Relaxed crystal structures

Nb11ReSi24 (C222), relaxed in r2SCAN:
{"group": "C222", "cell": {"a": 9.524, "b": 16.569, "c": 6.565}, "sites": [["Re", "2a", 0, 0, 0], ["Nb", "2b", 0, 0.5, 0], ["Nb", "4k", 0.25, 0.25, 0.0005], ["Nb", "8l", 0.8742, 0.1253, 0.3346], ["Nb", "8l", 0.3726, 0.1245, 0.332], ["Si", "8l", 0.2478, 0.0794, -0.0016], ["Si", "4g", 0, 0.3294, 0], ["Si", "4g", 0, 0.1699, 0], ["Si", "8l", 0.1291, 0.0385, 0.3305], ["Si", "8l", 0.632, 0.0396, 0.3335], ["Si", "8l", 0.3819, 0.2897, 0.3323], ["Si", "8l", 0.8801, 0.2899, 0.3343]]}

Nb11MnSi24 (C222), relaxed in r2SCAN:
{"group": "C222", "cell": {"a": 9.511, "b": 16.572, "c": 6.573}, "sites": [["Mn", "2a", 0, 0, 0], ["Nb", "2b", 0, 0.5, 0], ["Nb", "4k", 0.25, 0.25, 0.0006], ["Nb", "8l", 0.8754, 0.1249, 0.3333], ["Nb", "8l", 0.3726, 0.1244, 0.3317], ["Si", "8l", 0.2464, 0.0787, -0.0009], ["Si", "4g", 0, 0.3298, 0], ["Si", "4g", 0, 0.1722, 0], ["Si", "8l", 0.1255, 0.0385, 0.3292], ["Si", "8l", 0.632, 0.04, 0.3339], ["Si", "8l", 0.3813, 0.2898, 0.3331], ["Si", "8l", 0.8807, 0.2904, 0.3336]]}

Nb11MnSi24 (C222), relaxed in PBEsol:
{"group": "C222", "cell": {"a": 9.446, "b": 16.457, "c": 6.552}, "sites": [["Mn", "2a", 0, 0, 0], ["Nb", "2b", 0, 0.5, 0], ["Nb", "4k", 0.25, 0.25, 0.0002], ["Nb", "8l", 0.8745, 0.1252, 0.3356], ["Nb", "8l", 0.3719, 0.1242, 0.3313], ["Si", "8l", 0.2443, 0.0788, -0.0015], ["Si", "4g", 0, 0.3301, 0], ["Si", "4g", 0, 0.1686, 0], ["Si", "8l", 0.1243, 0.038, 0.3253], ["Si", "8l", 0.6315, 0.0401, 0.3338], ["Si", "8l", 0.3812, 0.2901, 0.3315], ["Si", "8l", 0.8796, 0.2904, 0.3342]]}

Nb11RuSi24 (C222), relaxed in r2SCAN:
{"group": "C222", "cell": {"a": 9.504, "b": 16.564, "c": 6.576}, "sites": [["Ru", "2a", 0, 0, 0], ["Nb", "2b", 0, 0.5, 0], ["Nb", "4k", 0.25, 0.25, 0.0008], ["Nb", "8l", 0.8743, 0.1253, 0.3337], ["Nb", "8l", 0.372, 0.1242, 0.3316], ["Si", "8l", 0.2476, 0.0796, -0.0017], ["Si", "4g", 0, 0.3296, 0], ["Si", "4g", 0, 0.1723, 0], ["Si", "8l", 0.1268, 0.0382, 0.331], ["Si", "8l", 0.632, 0.0398, 0.3337], ["Si", "8l", 0.3818, 0.29, 0.3325], ["Si", "8l", 0.8799, 0.2903, 0.3342]]}

Nb11FeSi24 (C222), relaxed in r2SCAN:
{"group": "C222", "cell": {"a": 9.495, "b": 16.564, "c": 6.573}, "sites": [["Fe", "2a", 0, 0, 0], ["Nb", "2b", 0, 0.5, 0], ["Nb", "4k", 0.25, 0.25, 0.0007], ["Nb", "8l", 0.8751, 0.1252, 0.334], ["Nb", "8l", 0.3718, 0.1243, 0.3313], ["Si", "8l", 0.2457, 0.0788, -0.0014], ["Si", "4g", 0, 0.3299, 0], ["Si", "4g", 0, 0.1718, 0], ["Si", "8l", 0.1241, 0.0383, 0.3284], ["Si", "8l", 0.6324, 0.04, 0.3338], ["Si", "8l", 0.3817, 0.2898, 0.3326], ["Si", "8l", 0.8807, 0.2905, 0.3337]]}

Nb11RuSi24 (C222), relaxed in PBEsol:
{"group": "C222", "cell": {"a": 9.461, "b": 16.475, "c": 6.567}, "sites": [["Ru", "2a", 0, 0, 0], ["Nb", "2b", 0, 0.5, 0], ["Nb", "4k", 0.25, 0.25, 0.0006], ["Nb", "8l", 0.8742, 0.1253, 0.3338], ["Nb", "8l", 0.3721, 0.1243, 0.3316], ["Si", "8l", 0.248, 0.0802, -0.0016], ["Si", "4g", 0, 0.3301, 0], ["Si", "4g", 0, 0.1714, 0], ["Si", "8l", 0.1266, 0.0386, 0.3308], ["Si", "8l", 0.631, 0.0402, 0.3337], ["Si", "8l", 0.381, 0.2903, 0.3324], ["Si", "8l", 0.8793, 0.2905, 0.3341]]}

Nb11RuSi24 (C2), relaxed in r2SCAN:
{"group": "C2", "cell": {"a": 9.521, "b": 16.561, "c": 6.656, "beta": 91.2}, "sites": [["Ru", "2a", 0, 0.1148, 0], ["Nb", "2a", 0, 0.4984, 0], ["Nb", "4c", 0.2501, 0.2491, -0.0019], ["Nb", "4c", 0.866, 0.1273, 0.3575], ["Nb", "4c", 0.1205, 0.877, 0.3232], ["Nb", "4c", 0.3714, 0.1255, 0.3325], ["Nb", "4c", 0.6237, 0.8762, 0.3357], ["Si", "4c", 0.2528, 0.0861, -0.0138], ["Si", "4c", 0.744, 0.9173, 0.0044], ["Si", "2a", 0, 0.3251, 0], ["Si", "2a", 0, 0.665, 0], ["Si", "2a", 0, -0.0325, 0], ["Si", "2a", 0, 0.8144, 0], ["Si", "4c", 0.112, 0.0459, 0.3107], ["Si", "4c", 0.8708, 0.9626, 0.3443], ["Si", "4c", 0.6306, 0.04, 0.3375], ["Si", "4c", 0.3666, 0.96, 0.3286], ["Si", "4c", 0.3772, 0.2914, 0.3362], ["Si", "4c", 0.6071, 0.7064, 0.3063], ["Si", "4c", 0.8817, 0.2895, 0.3342], ["Si", "4c", 0.1169, 0.7106, 0.3353]]}

Nb11RuSi24 (C222), relaxed in r2SCAN:
{"group": "C222", "cell": {"a": 9.652, "b": 16.9, "c": 6.649}, "sites": [["Ru", "2d", 0, 0, 0.5], ["Nb", "2b", 0, 0.5, 0], ["Nb", "4k", 0.25, 0.25, -0.0033], ["Nb", "8l", 0.8705, 0.1306, 0.3423], ["Nb", "8l", 0.379, 0.1248, 0.3317], ["Si", "8l", 0.2588, 0.0832, -0.0212], ["Si", "4g", 0, 0.3275, 0], ["Si", "4g", 0, 0.1644, 0], ["Si", "8l", 0.1363, 0.0565, 0.2721], ["Si", "8l", 0.6292, 0.0387, 0.3389], ["Si", "8l", 0.3804, 0.2887, 0.3296], ["Si", "8l", 0.8819, 0.2884, 0.3357]]}
